Relaxed surfaces of TiAs4Ca4 (P-43n)

Miller indices refer to the conventional cell with roughly a = 12.4 Å. A slab's termination, or an adsorbate's site, needn't be the most stable one. Unless it was free, the lattice is the bulk crystal's, which may come from another functional.

A (100) slab (32 As, 32 Ca and 8 Ti atoms), relaxed in r2SCAN with the first 34 atoms held:
72
Lattice="12.3496 0 0 0 12.3496 0 0 0 26.0969" pbc="T T F"
As 1.4 1.4 10.724
As 4.442 4.714 10.712
As 7.908 7.636 10.712
As 10.95 10.95 10.724
As 10.617 4.788 10.786
As 1.733 7.562 10.786
Ca 1.195 4.36 11.038
Ca 11.155 7.989 11.038
As 7.562 1.461 11.058
Ca 10.535 1.815 11.139
Ca 7.37 4.461 11.139
Ca 4.98 7.889 11.139
Ca 1.815 10.535 11.139
As 4.788 10.889 11.058
Ti 6.175 0 12.412
Ca 1.714 1.195 13.685
Ca 4.36 4.36 13.685
Ca 7.989 7.989 13.685
Ca 10.636 11.155 13.685
As 4.714 1.387 13.766
Ca 10.535 4.98 13.786
Ca 1.814 7.37 13.786
As 7.636 10.963 13.766
As 1.387 4.442 14.038
As 10.963 7.908 14.038
As 10.889 1.733 14.113
As 7.575 4.775 14.1
As 4.775 7.575 14.1
As 1.461 10.617 14.113
Ca 7.889 1.814 14.305
Ca 4.461 10.535 14.305
Ti 0 3.087 15.499
Ti 6.175 6.175 15.499
Ti 0 9.262 15.499
As 4.812 1.506 7.583
Ca 1.938 1.78 7.616
Ca 10.411 10.57 7.616
As 7.538 10.844 7.583
Ca 5.052 4.382 7.658
Ca 7.297 7.968 7.658
Ca 11.141 4.284 7.787
Ca 1.208 8.065 7.787
As 10.92 1.37 7.895
As 7.952 4.689 7.937
As 1.719 4.777 7.855
As 10.63 7.573 7.855
As 4.398 7.661 7.937
As 1.43 10.979 7.895
Ca 7.77 1.465 8.029
Ca 4.58 10.885 8.029
Ti 0 0 9.292
Ti 3.086 6.163 9.299
Ti 9.264 6.186 9.299
Ca 4.377 1.705 10.486
Ca 7.972 10.644 10.486
Ca 4.422 1.864 16.64
Ca 7.928 10.485 16.64
As 1.435 1.735 16.915
As 4.762 4.815 16.945
As 7.588 7.534 16.945
As 10.915 10.615 16.915
As 10.934 4.418 16.982
Ca 1.821 5.013 17.03
Ca 10.529 7.337 17.03
As 1.415 7.932 16.982
Ca 10.639 1.136 17.149
Ca 1.711 11.213 17.149
Ca 7.981 4.35 17.182
Ca 4.368 8 17.182
As 7.601 1.338 17.35
As 4.748 11.011 17.35
Ti 6.175 0 18.67

A (110) slab (64 As, 64 Ca and 16 Ti atoms), relaxed in r2SCAN with the first 82 atoms held:
144
Lattice="12.3496 0 0 0 17.4649 0 0 0 32.4849" pbc="T T F"
Ti 6.175 0 11.876
As 4.775 1.98 11.876
Ca 7.989 2.566 11.876
Ca 1.815 6.166 11.876
As 10.95 6.753 11.876
Ti 0 8.732 11.876
As 10.95 10.712 11.876
Ca 1.815 11.299 11.876
Ca 7.989 14.899 11.876
As 4.775 15.485 11.876
As 10.963 2.258 12.069
As 4.788 6.474 12.069
Ca 7.989 10.789 12.243
Ca 1.814 15.408 12.243
Ca 11.155 13.028 13.748
Ca 4.98 13.17 13.748
As 7.575 0 13.856
As 1.4 8.732 13.856
Ca 4.36 9.099 13.933
Ca 10.535 17.098 13.933
As 1.461 4.121 14.036
As 7.636 4.611 14.036
As 1.387 0.192 14.135
Ti 0 2.183 14.059
Ca 4.461 3.928 14.115
Ca 10.636 4.804 14.115
Ti 6.175 6.549 14.059
As 7.562 8.54 14.135
As 7.908 13.046 14.229
As 1.733 13.151 14.229
Ca 4.36 0 14.443
Ca 10.535 8.732 14.443
Ca 7.889 2.238 15.804
Ca 1.714 6.494 15.804
As 10.889 2.16 15.998
As 4.714 6.572 15.998
Ca 1.195 10.604 16.171
As 4.442 11.085 16.19
Ti 3.087 13.099 16.242
Ti 9.262 13.099 16.242
As 10.617 15.112 16.19
Ca 7.37 15.593 16.171
Ca 7.37 10.604 16.314
As 10.617 11.085 16.295
As 4.442 15.112 16.295
Ca 1.195 15.593 16.314
As 4.714 2.16 16.487
As 10.889 6.572 16.487
Ca 1.714 2.238 16.681
Ca 7.889 6.494 16.681
Ca 10.535 0 18.042
Ca 4.36 8.732 18.042
As 1.733 13.046 18.256
As 7.908 13.151 18.256
As 7.562 0.192 18.35
Ti 6.175 2.183 18.426
Ca 10.636 3.928 18.37
As 7.636 4.121 18.449
As 1.461 4.611 18.449
Ca 4.461 4.804 18.37
Ti 0 6.549 18.426
As 1.387 8.54 18.35
As 1.4 0 18.629
As 7.575 8.732 18.629
Ca 10.535 9.099 18.552
Ca 4.36 17.098 18.552
Ca 4.98 13.028 18.737
Ca 11.155 13.17 18.737
Ca 1.814 10.789 20.242
Ca 7.989 15.408 20.242
As 4.788 2.258 20.416
As 10.963 6.474 20.416
Ti 0 0 20.609
As 10.95 1.98 20.609
Ca 1.815 2.566 20.609
Ca 7.989 6.166 20.609
As 4.775 6.753 20.609
Ti 6.175 8.732 20.609
As 4.775 10.712 20.609
Ca 7.989 11.299 20.609
Ca 1.815 14.899 20.609
As 10.95 15.485 20.609
Ca 8.697 4.13 6.8
As 10.454 6.352 7.478
As 4.725 10.999 7.721
As 10.868 15.258 7.804
Ca 0.966 6.621 7.86
As 3.539 5.67 8.085
Ca 1.996 11.1 8.06
Ca 8.144 15.126 8.124
Ti 8.219 6.499 8.403
As 1.82 4.411 9.511
As 7.461 8.641 9.48
Ca 10.402 8.643 9.488
Ti 6.271 10.824 9.473
Ti 0.193 15.285 9.486
Ca 4.129 0.012 9.643
As 7.977 4.368 9.581
Ca 4.296 8.243 9.627
As 1.229 8.871 9.744
As 1.342 17.365 9.739
As 7.695 12.831 9.768
As 1.55 13.272 9.773
As 7.464 17.406 9.802
Ca 10.65 12.888 9.878
Ca 4.496 13.295 9.887
Ca 10.531 0.099 9.996
Ca 11.066 4.568 9.976
Ca 4.958 4.337 10.076
Ca 1.759 2.208 11.451
As 4.882 10.897 11.617
Ca 7.99 6.663 11.651
As 11.058 15.185 11.693
Ca 1.816 6.663 20.833
As 4.883 15.185 20.792
As 11.057 10.897 20.868
Ca 7.933 2.208 21.034
Ca 11.133 4.337 22.408
Ca 4.356 0.099 22.489
Ca 4.891 4.568 22.509
Ca 4.475 12.888 22.607
Ca 10.671 13.295 22.598
As 7.403 8.871 22.741
As 1.52 12.831 22.717
As 7.724 13.272 22.712
As 1.289 17.406 22.683
As 7.516 17.365 22.746
Ca 10.304 0.012 22.842
As 1.802 4.368 22.904
Ca 10.471 8.243 22.858
As 7.995 4.411 22.974
As 1.286 8.641 23.005
Ca 4.227 8.643 22.997
Ti 0.097 10.824 23.012
Ti 6.368 15.285 22.999
Ti 2.044 6.499 24.082
As 9.714 5.67 24.4
Ca 8.171 11.1 24.425
Ca 1.97 15.126 24.361
Ca 7.141 6.621 24.625
As 4.693 15.258 24.681
As 10.9 10.999 24.764
As 4.279 6.352 25.007
Ca 2.523 4.13 25.685

A (210) slab (64 As, 64 Ca and 16 Ti atoms), relaxed in r2SCAN with the first 60 atoms held:
144
Lattice="12.3496 0 0 0 27.6144 0 0 0 27.4279" pbc="T T F"
As 4.442 10.178 11.423
Ca 7.37 10.674 11.458
As 7.636 17.498 11.483
Ca 1.815 24.526 11.548
As 7.575 3.387 11.62
Ca 1.195 10.629 11.593
Ca 10.636 17.657 11.618
Ca 10.535 3.76 11.663
Ca 7.989 23.927 11.735
Ti 6.175 19.33 12.118
Ca 7.889 14.689 12.41
As 10.963 0.68 12.602
As 1.733 7.598 12.631
As 10.889 14.553 12.569
As 1.4 21.466 12.615
Ca 7.989 0.327 12.687
As 7.908 7.697 12.664
As 7.562 21.195 12.819
Ca 4.36 21.789 12.804
As 4.775 0.883 12.872
As 4.714 14.398 13.033
Ca 4.98 7.428 13.081
Ca 11.155 7.563 13.126
Ca 1.814 0.694 13.196
Ca 1.714 14.412 13.241
Ca 10.535 21.28 13.172
Ti 6.175 2.761 13.498
Ca 1.814 4.829 13.801
Ca 10.535 11.857 13.825
Ca 1.714 18.726 13.756
Ca 11.155 25.574 13.871
Ca 4.98 25.709 13.916
As 4.714 18.739 13.964
As 4.775 4.639 14.124
Ca 4.36 11.348 14.193
As 7.562 11.942 14.178
Ca 7.989 5.196 14.31
As 7.908 25.44 14.333
As 10.963 4.843 14.395
As 1.4 11.672 14.382
As 10.889 18.584 14.428
As 1.733 25.54 14.366
Ca 7.889 18.449 14.587
Ti 6.175 13.807 14.879
Ca 10.535 1.763 15.333
Ca 7.989 9.211 15.261
As 7.575 2.135 15.376
Ca 1.815 8.611 15.448
Ca 10.636 15.48 15.378
Ca 1.195 22.509 15.403
As 7.636 15.639 15.514
Ca 7.37 22.464 15.538
As 10.95 9.168 15.634
As 4.442 22.959 15.573
As 1.387 2.23 15.702
As 4.788 8.842 15.728
As 1.461 16.103 15.669
Ca 4.461 16.311 15.655
As 10.617 22.926 15.673
Ca 4.36 1.95 15.933
As 4.72 25.423 7.557
Ca 1.991 25.341 7.89
Ca 10.355 22.715 8.588
Ca 11.313 8.767 8.656
Ca 5.197 8.952 8.71
As 7.555 22.797 8.705
As 1.786 8.829 8.82
As 8.021 8.789 8.795
As 1.366 22.647 8.765
As 10.937 1.948 8.864
Ca 4.423 22.487 8.9
Ti 6.371 24.872 9.146
Ca 8.231 1.773 9.242
Ca 7.962 20.187 9.872
Ca 1.159 5.881 10.006
As 7.387 13.171 9.966
Ca 1.832 19.687 10.023
As 7.672 26.752 10.038
As 4.511 6.345 10.057
Ca 10.124 12.69 10.099
As 10.945 20.179 10.09
Ca 10.622 26.637 10.137
As 1.467 27.034 10.127
Ca 7.401 6 10.196
As 10.649 6.349 10.212
As 1.469 13.278 10.233
As 4.746 19.84 10.207
Ca 4.439 27.048 10.258
Ca 4.592 12.933 10.484
Ti 0.105 1.422 10.581
Ti 3.074 8.233 10.728
Ti 0.115 15.099 10.696
Ti 0.019 22.066 10.715
Ti 9.266 8.275 10.756
Ca 4.262 3.725 11.248
As 1.394 17.03 11.291
As 10.957 23.953 11.319
As 4.895 24.294 11.259
As 1.421 3.313 11.363
As 10.678 10.198 11.357
Ca 4.48 16.885 11.457
Ti 3.101 24.917 16.246
Ti 0.005 11.044 16.267
Ti 12.291 17.975 16.278
Ti 9.27 24.85 16.253
Ti 0.08 4.126 16.435
Ca 4.342 20.194 16.605
Ca 4.395 6.099 16.731
As 4.774 13.243 16.768
As 10.597 26.776 16.815
Ca 7.339 27.107 16.783
As 1.452 6.119 16.869
As 7.625 6.374 16.936
Ca 10.59 6.508 16.856
As 10.913 12.905 16.86
Ca 1.822 13.431 16.893
As 1.402 19.907 16.882
As 4.446 26.827 16.928
Ca 1.121 27.233 16.988
Ca 7.958 12.799 17.065
As 7.56 19.963 17.445
Ca 10.654 20.4 17.44
Ca 8.226 3.748 17.762
Ti 6.326 8.245 17.827
Ca 8.074 17.102 17.957
Ca 4.378 10.617 18.111
As 11.006 17.257 18.129
As 1.752 24.341 18.143
As 7.809 24.413 18.146
As 10.917 3.638 18.17
As 1.325 10.47 18.244
As 7.56 10.27 18.312
Ca 10.375 10.395 18.41
As 4.851 17.48 18.426
Ca 4.948 23.985 18.45
Ca 1.943 17.521 18.482
Ca 11.195 24.202 18.565
Ca 1.958 7.777 19.121
Ti 5.946 19.422 19.23
Ca 1.501 21.7 19.332
As 4.694 7.7 19.436
Ca 8.27 22.037 19.594
As 4.603 21.29 19.662
As 11.043 21.732 19.945

A (111) slab (64 As, 64 Ca and 16 Ti atoms), relaxed in r2SCAN with the first 56 atoms held:
144
Lattice="17.4649 0 0 8.7325 15.1251 0 0 0 29.0706" pbc="T T F"
Ti 19.648 6.302 11.81
Ti 13.099 10.083 11.81
Ti 19.648 13.865 11.81
As 0 0 12.452
As 17.657 7.478 12.549
As 15.112 11.219 12.549
As 19.625 11.553 12.549
As 19.723 4.02 12.635
As 11.085 11.159 12.635
As 21.586 15.071 12.635
As 21.586 7.482 12.672
As 13.151 7.815 12.672
As 17.657 14.953 12.672
As 6.753 3.899 12.784
As 10.712 3.899 12.784
As 8.732 7.327 12.784
As 4.419 0.057 12.949
As 15.206 3.798 12.949
As 6.572 11.27 12.949
Ti 8.732 5.042 13.592
Ca 17.465 10.083 14.014
Ca 17.832 2.373 14.224
Ca 10.604 13.621 14.224
Ca 23.959 14.256 14.224
Ca 15.408 6.735 14.34
Ca 21.393 9.976 14.34
Ca 15.593 13.539 14.34
Ca 12.661 2.35 14.431
Ca 4.437 2.986 14.431
Ca 9.099 9.789 14.431
Ca 8.732 2.078 14.64
Ca 6.166 6.523 14.64
Ca 11.299 6.523 14.64
Ca 19.522 6.311 14.94
Ca 13.17 10.188 14.94
Ca 19.703 13.751 14.94
Ti 4.366 0 15.375
Ti 15.282 3.781 15.375
Ti 6.549 11.344 15.375
As 8.732 5.042 16.017
As 2.352 1.136 16.114
As 15.305 1.469 16.114
As 8.54 12.52 16.114
As 6.38 1.076 16.2
As 17.273 4.87 16.237
As 13.343 4.987 16.2
As 6.474 9.062 16.2
As 22.076 12.523 16.237
As 13.046 12.857 16.237
As 15.485 8.94 16.349
As 19.444 8.94 16.349
As 17.465 12.369 16.349
As 10.893 1.187 16.514
As 4.314 5.098 16.514
As 10.991 8.84 16.514
Ti 17.465 10.083 17.157
Ca 17.504 7.352 8.053
Ca 15.08 11.415 8.053
Ca 19.81 11.483 8.053
Ca 13.246 0.203 8.302
Ti 6.455 1.241 8.257
Ca 2.285 3.552 8.302
Ti 13.162 4.97 8.257
Ti 6.58 8.914 8.257
Ca 10.666 11.37 8.302
As 17.465 10.083 8.831
As 15.133 6.152 8.997
As 22.036 10.029 8.997
As 15.226 14.069 8.997
As 8.35 2.338 9.053
As 11.265 6.062 9.053
As 6.582 6.725 9.053
As 17.473 2.341 9.303
As 4.61 2.357 9.292
As 13.119 2.814 9.292
As 8.468 9.954 9.292
As 10.756 13.947 9.303
As 24.166 13.962 9.303
As 19.71 6.217 9.38
As 12.994 10.072 9.38
As 19.691 13.961 9.38
Ti 0 0 9.802
Ca 8.732 5.042 10.256
Ca 10.704 1.738 10.722
Ca 4.886 4.986 10.722
Ca 10.607 8.401 10.722
Ca 15.532 8.564 10.702
Ca 19.748 9.169 10.702
Ca 17.115 12.517 10.702
Ca 17.06 4.735 10.829
Ca 22.299 12.407 10.829
Ca 13.035 13.108 10.829
Ca 2.453 1.363 11.154
Ca 15.058 1.443 11.154
Ca 8.686 12.32 11.154
Ca 6.663 1.273 11.373
Ca 13.031 5.134 11.373
Ca 6.503 8.719 11.373
Ca 0 0 17.553
Ca 6.751 3.59 17.623
Ca 10.981 4.052 17.623
Ca 8.466 7.484 17.623
Ca 19.438 3.47 17.8
Ca 10.751 11.681 17.8
Ca 22.206 15.099 17.8
Ca 13.513 7.329 17.886
Ca 21.826 8.038 17.886
Ca 17.055 14.883 17.886
Ca 17.438 7.072 18.093
Ca 14.871 11.612 18.093
Ca 20.086 11.566 18.093
Ca 4.084 0.141 18.468
Ca 15.3 3.467 18.468
Ca 6.813 11.517 18.468
Ti 10.86 1.259 19.075
Ti 4.392 5.09 19.075
Ti 10.945 8.776 19.075
As 8.775 2.431 19.603
As 6.45 6.31 19.603
As 10.972 6.384 19.603
As 12.828 2.4 19.714
As 4.397 2.816 19.714
As 19.792 6.252 19.735
As 8.973 9.91 19.714
As 12.983 9.984 19.735
As 17.465 10.083 19.654
As 19.62 14.014 19.735
As 17.608 2.217 19.839
As 10.581 13.892 19.839
As 24.206 14.14 19.839
As 15.438 6.068 20.125
As 21.956 10.336 20.125
As 15 13.846 20.125
Ca 8.732 5.042 20.595
Ti 0 0 20.702
Ca 6.503 1.423 20.896
Ca 12.982 4.92 20.896
Ca 6.713 8.782 20.896
Ca 15.253 8.767 20.852
Ca 19.711 8.826 20.852
Ca 17.431 12.657 20.852
Ca 17.808 4.713 21.028
Ca 12.643 12.471 21.028
Ca 21.944 13.066 21.028
